Relaxed structures from a DFT study of As substituting for Si at the Σ7 (321)[-111] symmetric tilt grain boundary in diamond-cubic Si

They can include metastable forms and reference structures, such as a clean host or a free molecule. Learned potentials proposed many of the starting structures, and made any amorphous part.

A periodic cell (AsSi251), relaxed in r2SCAN:
252
Lattice="12.5729 -5.8805 0 3.1432 11.7609 0 0 0 30.6674" pbc="T T T"
Si 6.683 -1.775 0.158
Si 3.54 4.106 0.159
Si 12.97 4.106 0.159
Si 5.885 0.251 0.955
Si 2.742 6.132 0.954
Si 12.171 6.131 0.957
Si 3.564 0.426 1.092
Si 12.994 0.426 1.091
Si 9.85 6.307 1.093
Si 13.017 -3.335 1.235
Si 9.873 2.545 1.235
Si 6.73 8.426 1.235
Si 2.78 2.522 1.688
Si 12.209 2.522 1.687
Si 9.066 8.403 1.688
Si 9.797 -1.375 2.041
Si 6.654 4.506 2.041
Si 3.51 10.387 2.041
Si 12.129 -1.382 2.21
Si 8.986 4.498 2.211
Si 5.842 10.379 2.21
Si 12.26 -5.077 2.737
Si 9.116 0.803 2.735
Si 5.974 6.684 2.735
Si 6.791 0.821 2.991
Si 3.648 6.702 2.99
Si 13.078 6.701 2.993
Si 9.049 -2.965 3.618
Si 5.905 2.915 3.618
Si 2.762 8.796 3.617
Si 6.701 -2.933 3.811
Si 3.558 2.947 3.811
Si 12.989 2.947 3.811
Si 3.559 -0.887 4.371
Si 12.99 -0.887 4.371
Si 5.929 -0.825 4.443
Si 9.845 4.994 4.372
Si 2.787 5.055 4.442
Si 12.216 5.053 4.444
Si 0.436 1.224 5.001
Si 9.865 1.222 4.999
Si 6.723 7.102 4.998
Si 2.776 1.204 5.155
Si 12.205 1.204 5.153
Si 9.062 7.085 5.154
Si 12.22 -2.572 5.807
Si 9.86 -2.53 5.787
Si 9.076 3.305 5.805
Si 6.717 3.35 5.787
Si 3.575 9.231 5.785
Si 5.934 9.186 5.805
Si 9.068 -0.438 6.514
Si 5.926 5.443 6.514
Si 15.357 5.442 6.513
Si 6.71 -0.413 6.603
Si 3.568 5.467 6.601
Si 12.999 5.467 6.604
Si 9.062 -4.184 7.271
Si 3.565 1.643 7.327
Si 12.996 1.642 7.326
Si 5.921 1.697 7.274
Si 9.85 7.525 7.326
Si 2.777 7.577 7.269
Si 5.925 -2.116 8.023
Si 13.003 -2.147 7.994
Si 9.856 3.733 7.992
Si 2.783 3.764 8.02
Si 12.208 3.76 8.021
Si 6.715 9.612 7.991
Si 0.426 -0.039 8.724
Si 9.85 -0.043 8.728
Si 6.708 5.84 8.727
Si 2.786 -0.062 8.754
Si 12.209 -0.057 8.753
Si 9.069 5.821 8.753
Si 9.847 -3.755 9.44
Si 12.205 -3.828 9.431
Si 6.699 2.123 9.448
Si 9.061 2.052 9.428
Si 5.92 7.934 9.431
Si 3.562 8.003 9.438
Si 6.699 -1.679 10.203
Si 9.047 -1.687 10.248
Si 3.56 4.199 10.198
Si 5.907 4.198 10.248
Si 12.998 4.219 10.196
Si 2.771 10.076 10.245
Si 13.013 0.347 10.935
Si 3.576 0.359 10.933
Si 5.935 0.46 10.905
Si 9.859 6.244 10.931
Si 2.796 6.341 10.894
Si 12.218 6.348 10.897
Si 12.175 2.457 11.52
Si 12.983 -3.418 11.601
Si 2.779 2.465 11.584
Si 9.809 2.462 11.614
Si 6.688 8.342 11.605
Si 9.058 8.346 11.586
Si 12.15 -1.345 12.347
Si 8.995 4.549 12.345
Si 5.872 10.42 12.353
Si 9.826 -1.279 12.478
Si 6.669 4.617 12.482
Si 3.544 10.505 12.472
Si 6.722 0.927 13.085
Si 3.574 6.795 13.075
Si 13.027 6.809 13.068
Si 12.238 -5.015 13.176
Si 9.079 0.846 13.174
Si 5.936 6.75 13.179
Si 6.839 -2.999 13.685
Si 3.702 2.877 13.684
As 13.12 2.89 13.681
Si 9.122 -2.911 14.061
Si 5.985 2.979 14.06
Si 2.893 8.864 14.072
Si 5.899 -0.941 14.183
Si 2.757 4.932 14.18
Si 12.131 4.987 14.196
Si 3.629 -1.653 14.465
Si 13.061 -1.657 14.453
Si 9.887 4.224 14.46
Si 13.006 -3.955 15.174
Si 9.84 1.922 15.164
Si 6.712 7.807 15.174
Si 2.743 1.778 15.492
Si 9.024 7.661 15.493
Si 12.139 1.784 15.551
Si 12.984 -0.253 16.279
Si 3.541 -0.246 16.292
Si 9.822 5.634 16.289
Si 5.862 -0.423 16.424
Si 2.732 5.459 16.42
Si 12.146 5.463 16.44
Si 8.98 -2.542 16.568
Si 5.841 3.341 16.568
Si 2.702 9.22 16.588
Si 6.645 -2.519 17.024
Si 3.505 3.359 17.022
Si 12.941 3.376 17.043
Si 12.203 -4.5 17.379
Si 9.059 1.373 17.384
Si 5.921 7.258 17.381
Si 6.726 1.385 17.544
Si 9.874 -4.489 17.552
Si 3.592 7.261 17.55
Si 9.741 -0.804 18.072
Si 6.598 5.08 18.074
Si 3.456 10.97 18.081
Si 2.64 -0.819 18.328
Si 12.067 -0.809 18.322
Si 8.923 5.062 18.329
Si 12.956 -2.906 18.951
Si 9.806 2.968 18.957
Si 6.667 8.848 18.958
Si 2.729 2.937 19.147
Si 9.014 8.816 19.149
Si 12.15 2.933 19.162
Si 5.871 0.888 19.708
Si 2.729 6.769 19.712
Si 12.155 6.769 19.712
Si 3.5 0.829 19.78
Si 12.932 0.828 19.782
Si 9.785 6.709 19.781
Si 8.993 -1.221 20.338
Si 5.852 4.66 20.338
Si 15.281 4.659 20.341
Si 6.654 -1.203 20.491
Si 3.512 4.677 20.493
Si 12.942 4.68 20.496
Si 9.783 -3.304 21.144
Si 12.143 -3.344 21.121
Si 8.998 2.532 21.127
Si 6.637 2.576 21.143
Si 5.857 8.413 21.126
Si 3.498 8.457 21.146
Si 0.362 0.444 21.85
Si 2.72 0.416 21.94
Si 9.79 0.44 21.851
Si 12.148 0.415 21.941
Si 6.647 6.32 21.852
Si 9.005 6.295 21.941
Si 12.941 -1.694 22.611
Si 9.796 4.186 22.613
Si 6.654 10.067 22.612
Si 5.866 -1.642 22.664
Si 2.723 4.239 22.665
Si 12.151 4.237 22.667
Si 9.001 -3.731 23.329
Si 5.858 2.149 23.33
Si 2.715 8.03 23.33
Si 3.504 2.117 23.362
Si 12.934 2.117 23.362
Si 9.791 7.998 23.361
Si 9.007 0.042 24.065
Si 6.646 0.062 24.092
Si 3.503 5.943 24.092
Si 5.864 5.923 24.065
Si 12.933 5.943 24.092
Si 15.294 5.925 24.063
Si 9.797 -2.052 24.768
Si 12.155 -2.123 24.782
Si 6.653 3.829 24.769
Si 9.012 3.758 24.783
Si 5.869 9.639 24.782
Si 3.511 9.711 24.767
Si 2.727 1.68 25.542
Si 12.156 1.68 25.542
Si 9.013 7.561 25.542
Si 12.951 -4.195 25.588
Si 9.807 1.685 25.588
Si 6.664 7.566 25.588
Si 3.491 -0.46 26.24
Si 12.921 -0.46 26.24
Si 9.777 5.42 26.24
Si 5.85 -0.359 26.269
Si 2.706 5.522 26.269
Si 12.136 5.522 26.269
Si 6.653 -2.462 26.922
Si 9.023 -2.459 26.942
Si 3.51 3.419 26.922
Si 5.88 3.422 26.942
Si 12.94 3.419 26.922
Si 2.737 9.303 26.941
Si 9.845 -4.539 27.683
Si 6.702 1.341 27.683
Si 3.559 7.222 27.682
Si 12.17 -4.612 27.818
Si 9.027 1.268 27.818
Si 5.884 7.149 27.818
Si 2.7 -0.925 28.419
Si 12.13 -0.925 28.419
Si 8.987 4.956 28.42
Si 9.772 -0.858 28.51
Si 6.628 5.023 28.51
Si 3.485 10.903 28.509
Si 2.583 3 29.021
Si 12.013 3 29.02
Si 8.87 8.88 29.02
Si 12.872 -2.977 29.392
Si 9.729 2.904 29.392
Si 6.586 8.784 29.392
Si 3.527 0.943 29.516
Si 12.957 0.944 29.516
Si 9.814 6.824 29.517
Si 5.797 1.656 29.794
Si 2.654 7.537 29.793
Si 12.084 7.536 29.795
Si 8.992 -1.921 30.503
Si 5.849 3.96 30.503
Si 2.706 9.841 30.503

A periodic cell (AsSi251, net moment 0.3 μB), relaxed in r2SCAN:
252
Lattice="12.5729 -5.8805 0 3.1432 11.7609 0 0 0 30.6674" pbc="T T T"
Si 6.681 -1.775 0.158
Si 3.538 4.105 0.158
Si 12.968 4.105 0.156
Si 5.883 0.251 0.955
Si 2.74 6.131 0.955
Si 12.17 6.131 0.954
Si 3.562 0.425 1.092
Si 12.992 0.426 1.092
Si 9.849 6.307 1.091
Si 13.015 -3.335 1.235
Si 9.872 2.546 1.234
Si 6.729 8.425 1.235
Si 2.779 2.522 1.687
Si 12.208 2.523 1.687
Si 9.065 8.403 1.688
Si 9.796 -1.375 2.04
Si 6.652 4.506 2.04
Si 3.51 10.387 2.04
Si 12.128 -1.382 2.21
Si 8.985 4.499 2.21
Si 5.842 10.379 2.211
Si 12.259 -5.077 2.735
Si 9.116 0.804 2.735
Si 5.973 6.684 2.735
Si 6.79 0.822 2.99
Si 3.647 6.703 2.99
Si 13.076 6.703 2.99
Si 9.048 -2.964 3.618
Si 5.905 2.916 3.617
Si 2.763 8.797 3.618
Si 6.701 -2.932 3.811
Si 3.558 2.948 3.81
Si 12.988 2.949 3.81
Si 3.56 -0.886 4.371
Si 12.989 -0.885 4.371
Si 5.93 -0.824 4.442
Si 9.845 4.996 4.371
Si 2.786 5.056 4.441
Si 12.216 5.057 4.442
Si 0.437 1.224 4.998
Si 9.866 1.224 4.999
Si 6.723 7.104 4.998
Si 2.776 1.206 5.154
Si 12.206 1.207 5.154
Si 9.062 7.087 5.154
Si 12.221 -2.573 5.805
Si 9.861 -2.528 5.787
Si 9.078 3.308 5.804
Si 6.718 3.353 5.785
Si 3.577 9.234 5.786
Si 5.937 9.188 5.806
Si 9.071 -0.435 6.514
Si 5.927 5.445 6.514
Si 15.357 5.445 6.514
Si 6.713 -0.411 6.602
Si 3.568 5.469 6.6
Si 12.998 5.47 6.602
Si 9.064 -4.181 7.273
Si 3.567 1.645 7.325
Si 12.999 1.648 7.325
Si 5.922 1.699 7.272
Si 9.853 7.527 7.326
Si 2.781 7.58 7.271
Si 5.931 -2.111 8.025
Si 13.004 -2.146 7.992
Si 9.859 3.735 7.991
Si 2.785 3.767 8.019
Si 12.213 3.768 8.022
Si 6.719 9.616 7.993
Si 0.425 -0.041 8.726
Si 9.856 -0.036 8.728
Si 6.712 5.844 8.726
Si 2.787 -0.057 8.754
Si 12.215 -0.059 8.75
Si 9.073 5.824 8.754
Si 9.845 -3.755 9.445
Si 12.202 -3.826 9.427
Si 6.704 2.128 9.442
Si 9.063 2.058 9.431
Si 5.924 7.939 9.431
Si 3.566 8.01 9.439
Si 6.709 -1.673 10.205
Si 3.566 4.206 10.196
Si 5.913 4.201 10.248
Si 12.991 4.208 10.2
Si 2.766 10.079 10.249
Si 9.061 -1.679 10.252
Si 3.581 0.363 10.931
Si 13.018 0.383 10.925
Si 5.939 0.466 10.9
Si 9.864 6.244 10.934
Si 2.803 6.346 10.895
Si 12.222 6.345 10.903
Si 12.989 -3.429 11.599
Si 2.781 2.472 11.577
Si 9.833 2.466 11.604
Si 12.203 2.477 11.584
Si 6.7 8.351 11.601
Si 9.067 8.351 11.581
Si 12.14 -1.343 12.281
Si 9.009 4.545 12.349
Si 5.871 10.428 12.347
Si 9.82 -1.259 12.497
Si 6.682 4.618 12.481
Si 3.546 10.5 12.478
Si 6.72 0.933 13.081
Si 3.6 6.843 13.064
Si 13.006 6.812 13.084
Si 12.219 -5.018 13.17
Si 9.079 0.873 13.175
Si 5.953 6.75 13.17
Si 6.839 -2.995 13.684
Si 3.687 2.887 13.682
Si 13.136 2.896 13.678
Si 9.122 -2.901 14.064
Si 5.975 2.987 14.058
Si 2.845 8.875 14.059
Si 5.899 -0.936 14.18
Si 12.182 4.946 14.183
Si 2.82 4.976 14.19
Si 3.63 -1.65 14.457
As 13.063 -1.659 14.451
Si 9.913 4.229 14.46
Si 13 -4.038 15.199
Si 9.852 1.926 15.171
Si 6.716 7.808 15.167
Si 2.742 1.782 15.497
Si 12.163 1.792 15.474
Si 9.025 7.659 15.489
Si 3.534 -0.251 16.288
Si 13.006 -0.196 16.31
Si 9.82 5.632 16.289
Si 5.858 -0.422 16.423
Si 2.747 5.465 16.433
Si 12.14 5.455 16.425
Si 8.976 -2.548 16.569
Si 5.841 3.341 16.568
Si 2.696 9.227 16.567
Si 6.64 -2.521 17.02
Si 3.507 3.359 17.032
Si 12.934 3.36 17.022
Si 12.185 -4.531 17.404
Si 9.056 1.374 17.376
Si 5.918 7.257 17.373
Si 6.724 1.383 17.545
Si 9.856 -4.503 17.552
Si 3.588 7.28 17.552
Si 9.737 -0.806 18.064
Si 6.592 5.078 18.075
Si 3.446 10.944 18.092
Si 2.631 -0.821 18.327
Si 12.064 -0.839 18.313
Si 8.918 5.058 18.326
Si 12.952 -2.925 18.955
Si 9.805 2.964 18.953
Si 6.663 8.846 18.954
Si 12.154 2.928 19.143
Si 9.011 8.812 19.146
Si 2.725 2.931 19.152
Si 5.868 0.885 19.707
Si 2.727 6.765 19.71
Si 12.149 6.76 19.713
Si 3.498 0.822 19.78
Si 12.93 0.819 19.767
Si 9.779 6.703 19.78
Si 8.992 -1.226 20.333
Si 5.848 4.655 20.34
Si 15.278 4.646 20.354
Si 6.651 -1.207 20.489
Si 3.509 4.674 20.495
Si 12.938 4.668 20.493
Si 12.137 -3.354 21.125
Si 9.777 -3.311 21.142
Si 8.996 2.528 21.123
Si 6.635 2.571 21.143
Si 5.854 8.408 21.124
Si 3.494 8.446 21.153
Si 9.786 0.435 21.849
Si 0.357 0.434 21.856
Si 2.716 0.411 21.941
Si 12.145 0.406 21.93
Si 6.642 6.315 21.854
Si 9.001 6.29 21.941
Si 12.936 -1.701 22.61
Si 9.792 4.18 22.612
Si 6.651 10.062 22.61
Si 5.864 -1.646 22.662
Si 2.719 4.234 22.667
Si 12.148 4.232 22.664
Si 8.998 -3.735 23.329
Si 5.855 2.145 23.329
Si 2.712 8.02 23.335
Si 3.501 2.112 23.362
Si 12.93 2.109 23.356
Si 9.787 7.993 23.361
Si 9.005 0.038 24.063
Si 6.644 0.058 24.091
Si 3.499 5.935 24.097
Si 5.86 5.919 24.066
Si 12.929 5.938 24.09
Si 15.291 5.92 24.067
Si 9.793 -2.056 24.768
Si 12.152 -2.127 24.781
Si 6.65 3.824 24.769
Si 9.008 3.753 24.782
Si 5.866 9.634 24.781
Si 3.507 9.704 24.768
Si 2.724 1.676 25.542
Si 12.154 1.674 25.538
Si 9.011 7.557 25.542
Si 12.948 -4.198 25.59
Si 9.804 1.681 25.587
Si 6.661 7.562 25.589
Si 3.488 -0.464 26.24
Si 12.918 -0.465 26.24
Si 9.774 5.417 26.24
Si 5.847 -0.362 26.269
Si 2.703 5.516 26.273
Si 12.133 5.519 26.268
Si 6.65 -2.464 26.922
Si 9.021 -2.461 26.941
Si 3.507 3.414 26.924
Si 5.877 3.418 26.942
Si 12.937 3.415 26.918
Si 2.734 9.299 26.941
Si 9.842 -4.542 27.683
Si 6.699 1.338 27.683
Si 3.556 7.219 27.683
Si 12.168 -4.614 27.82
Si 9.025 1.266 27.818
Si 5.881 7.147 27.819
Si 2.697 -0.927 28.419
Si 12.127 -0.927 28.42
Si 8.984 4.954 28.419
Si 9.769 -0.86 28.509
Si 6.626 5.02 28.509
Si 3.482 10.901 28.509
Si 2.58 2.996 29.021
Si 12.01 2.998 29.018
Si 8.866 8.879 29.02
Si 12.869 -2.979 29.393
Si 9.727 2.902 29.391
Si 6.583 8.782 29.392
Si 3.524 0.94 29.517
Si 12.954 0.942 29.516
Si 9.81 6.823 29.516
Si 5.794 1.654 29.793
Si 2.651 7.535 29.794
Si 12.08 7.535 29.793
Si 8.99 -1.922 30.502
Si 5.847 3.958 30.502
Si 2.704 9.84 30.502

A periodic cell (AsSi251), relaxed in r2SCAN:
252
Lattice="12.5729 -5.8805 0 3.1432 11.7609 0 0 0 30.6674" pbc="T T T"
Si 6.683 -1.775 0.157
Si 3.54 4.105 0.157
Si 12.97 4.105 0.158
Si 5.884 0.25 0.955
Si 2.74 6.13 0.955
Si 12.171 6.131 0.954
Si 3.562 0.426 1.091
Si 12.992 0.426 1.09
Si 9.849 6.306 1.091
Si 13.016 -3.336 1.234
Si 9.872 2.545 1.235
Si 6.729 8.425 1.234
Si 2.779 2.522 1.687
Si 12.209 2.522 1.687
Si 9.065 8.403 1.687
Si 9.795 -1.375 2.041
Si 6.652 4.506 2.041
Si 3.509 10.385 2.042
Si 12.128 -1.382 2.21
Si 8.985 4.499 2.21
Si 5.841 10.379 2.21
Si 12.258 -5.078 2.736
Si 9.114 0.803 2.736
Si 5.971 6.684 2.736
Si 6.788 0.821 2.991
Si 3.645 6.701 2.992
Si 13.075 6.702 2.991
Si 9.046 -2.965 3.619
Si 5.903 2.915 3.619
Si 2.76 8.795 3.62
Si 6.699 -2.933 3.811
Si 3.556 2.947 3.812
Si 12.986 2.947 3.812
Si 3.557 -0.887 4.373
Si 12.987 -0.887 4.372
Si 5.927 -0.825 4.444
Si 9.843 4.994 4.372
Si 2.784 5.054 4.445
Si 12.214 5.055 4.444
Si 0.434 1.222 5
Si 9.863 1.222 5
Si 6.72 7.103 5.001
Si 2.773 1.205 5.156
Si 12.203 1.205 5.156
Si 9.06 7.086 5.156
Si 12.218 -2.574 5.806
Si 9.858 -2.53 5.788
Si 9.075 3.306 5.806
Si 6.715 3.35 5.788
Si 3.571 9.23 5.79
Si 5.932 9.187 5.807
Si 9.067 -0.437 6.516
Si 5.924 5.442 6.517
Si 15.354 5.443 6.516
Si 6.708 -0.413 6.605
Si 3.565 5.467 6.606
Si 12.995 5.468 6.604
Si 9.061 -4.183 7.275
Si 3.562 1.644 7.329
Si 12.992 1.644 7.329
Si 5.918 1.697 7.276
Si 9.849 7.525 7.329
Si 2.775 7.576 7.279
Si 5.924 -2.115 8.027
Si 12.999 -2.148 7.993
Si 9.856 3.733 7.993
Si 2.78 3.765 8.029
Si 12.21 3.765 8.025
Si 6.713 9.613 7.994
Si 0.42 -0.041 8.729
Si 9.85 -0.04 8.73
Si 6.707 5.839 8.731
Si 2.782 -0.06 8.757
Si 12.212 -0.06 8.756
Si 9.068 5.82 8.756
Si 9.844 -3.756 9.446
Si 12.203 -3.827 9.432
Si 6.702 2.125 9.447
Si 9.061 2.055 9.433
Si 5.918 7.934 9.434
Si 3.559 8.003 9.451
Si 6.7 -1.678 10.207
Si 3.558 4.201 10.21
Si 12.987 4.203 10.204
Si 9.05 -1.683 10.254
Si 5.907 4.196 10.257
Si 2.763 10.077 10.252
Si 3.577 0.361 10.935
Si 13.007 0.361 10.934
Si 5.936 0.463 10.905
Si 9.863 6.241 10.933
Si 2.793 6.341 10.911
Si 12.221 6.342 10.903
Si 12.976 -3.42 11.605
Si 2.773 2.462 11.591
Si 9.834 2.462 11.606
Si 12.204 2.465 11.585
Si 6.691 8.341 11.607
Si 9.061 8.344 11.587
Si 12.154 -1.339 12.345
Si 9.013 4.542 12.349
Si 5.867 10.422 12.347
Si 9.829 -1.265 12.485
Si 6.687 4.615 12.488
Si 3.542 10.493 12.483
Si 6.729 0.925 13.085
Si 3.586 6.805 13.092
Si 13.009 6.808 13.083
Si 12.223 -5.023 13.169
Si 9.086 0.862 13.175
Si 5.943 6.742 13.178
Si 6.843 -2.997 13.686
Si 3.698 2.88 13.695
Si 13.129 2.886 13.684
Si 9.127 -2.901 14.058
Si 5.982 2.975 14.06
Si 2.839 8.859 14.058
Si 5.9 -0.941 14.183
Si 2.756 4.937 14.196
Si 12.187 4.942 14.184
Si 3.631 -1.652 14.457
Si 13.057 -1.65 14.458
Si 9.917 4.232 14.461
Si 12.995 -3.955 15.16
Si 9.856 1.93 15.167
Si 6.721 7.807 15.169
Si 2.726 1.76 15.489
Si 12.164 1.788 15.49
Si 9.029 7.66 15.493
Si 3.545 -0.252 16.289
Si 12.954 -0.24 16.282
Si 9.828 5.637 16.289
Si 5.865 -0.425 16.426
Si 2.698 5.482 16.437
Si 12.151 5.46 16.427
Si 8.984 -2.542 16.566
Si 5.85 3.341 16.572
Si 2.691 9.222 16.563
Si 6.65 -2.521 17.023
Si 3.498 3.384 16.965
Si 12.931 3.362 17.025
Si 12.201 -4.515 17.363
Si 9.06 1.382 17.375
Si 5.919 7.264 17.375
Si 6.73 1.384 17.541
Si 3.59 7.279 17.546
Si 9.868 -4.491 17.552
Si 9.732 -0.802 18.071
Si 6.603 5.087 18.066
Si 3.447 10.955 18.072
Si 2.628 -0.831 18.314
Si 12.058 -0.8 18.322
Si 8.927 5.061 18.325
Si 12.879 -2.911 18.951
Si 9.807 2.969 18.954
Si 6.67 8.849 18.959
As 2.725 2.927 19.149
Si 12.153 2.938 19.148
Si 9.016 8.815 19.147
Si 5.893 0.889 19.706
Si 2.716 6.777 19.697
Si 12.155 6.765 19.709
Si 3.535 0.761 19.794
Si 12.924 0.832 19.782
Si 9.786 6.707 19.779
Si 8.995 -1.221 20.336
Si 5.867 4.653 20.327
Si 15.273 4.653 20.334
Si 6.655 -1.208 20.495
Si 3.536 4.723 20.525
Si 12.936 4.677 20.493
Si 12.139 -3.357 21.14
Si 9.779 -3.306 21.137
Si 9.006 2.53 21.124
Si 6.647 2.574 21.146
Si 5.854 8.408 21.122
Si 3.497 8.45 21.145
Si 0.357 0.431 21.851
Si 2.713 0.415 21.949
Si 9.789 0.438 21.851
Si 12.146 0.415 21.941
Si 6.645 6.319 21.852
Si 9.007 6.29 21.939
Si 12.937 -1.695 22.612
Si 9.799 4.182 22.611
Si 6.658 10.062 22.604
Si 5.868 -1.644 22.666
Si 2.716 4.227 22.673
Si 12.152 4.236 22.665
Si 9.002 -3.732 23.327
Si 5.863 2.147 23.331
Si 2.713 8.028 23.329
Si 3.51 2.114 23.365
Si 12.933 2.116 23.362
Si 9.791 7.995 23.359
Si 9.009 0.04 24.064
Si 6.65 0.059 24.092
Si 3.507 5.943 24.086
Si 5.866 5.918 24.064
Si 12.934 5.941 24.089
Si 15.294 5.919 24.067
Si 9.797 -2.054 24.767
Si 12.156 -2.127 24.784
Si 6.657 3.827 24.769
Si 9.015 3.754 24.781
Si 5.87 9.638 24.777
Si 3.512 9.706 24.767
Si 2.728 1.676 25.543
Si 12.158 1.677 25.542
Si 9.016 7.558 25.539
Si 12.953 -4.199 25.587
Si 9.81 1.683 25.587
Si 6.667 7.565 25.583
Si 3.494 -0.463 26.239
Si 12.922 -0.462 26.239
Si 9.779 5.418 26.238
Si 5.852 -0.361 26.269
Si 2.708 5.518 26.265
Si 12.138 5.521 26.267
Si 6.655 -2.464 26.92
Si 9.025 -2.461 26.941
Si 3.512 3.417 26.92
Si 5.882 3.419 26.941
Si 12.941 3.417 26.92
Si 2.738 9.3 26.94
Si 9.847 -4.541 27.682
Si 6.704 1.339 27.683
Si 3.56 7.219 27.679
Si 12.172 -4.615 27.818
Si 9.029 1.266 27.817
Si 5.886 7.148 27.814
Si 2.702 -0.926 28.418
Si 12.131 -0.927 28.418
Si 8.988 4.954 28.418
Si 9.773 -0.86 28.508
Si 6.63 5.022 28.508
Si 3.487 10.901 28.509
Si 2.584 2.999 29.019
Si 12.013 2.998 29.019
Si 8.87 8.879 29.019
Si 12.873 -2.979 29.391
Si 9.73 2.902 29.391
Si 6.587 8.783 29.39
Si 3.528 0.942 29.515
Si 12.958 0.942 29.514
Si 9.814 6.822 29.515
Si 5.798 1.655 29.794
Si 2.655 7.534 29.792
Si 12.084 7.535 29.793
Si 8.992 -1.922 30.502
Si 5.849 3.96 30.502
Si 2.706 9.838 30.502
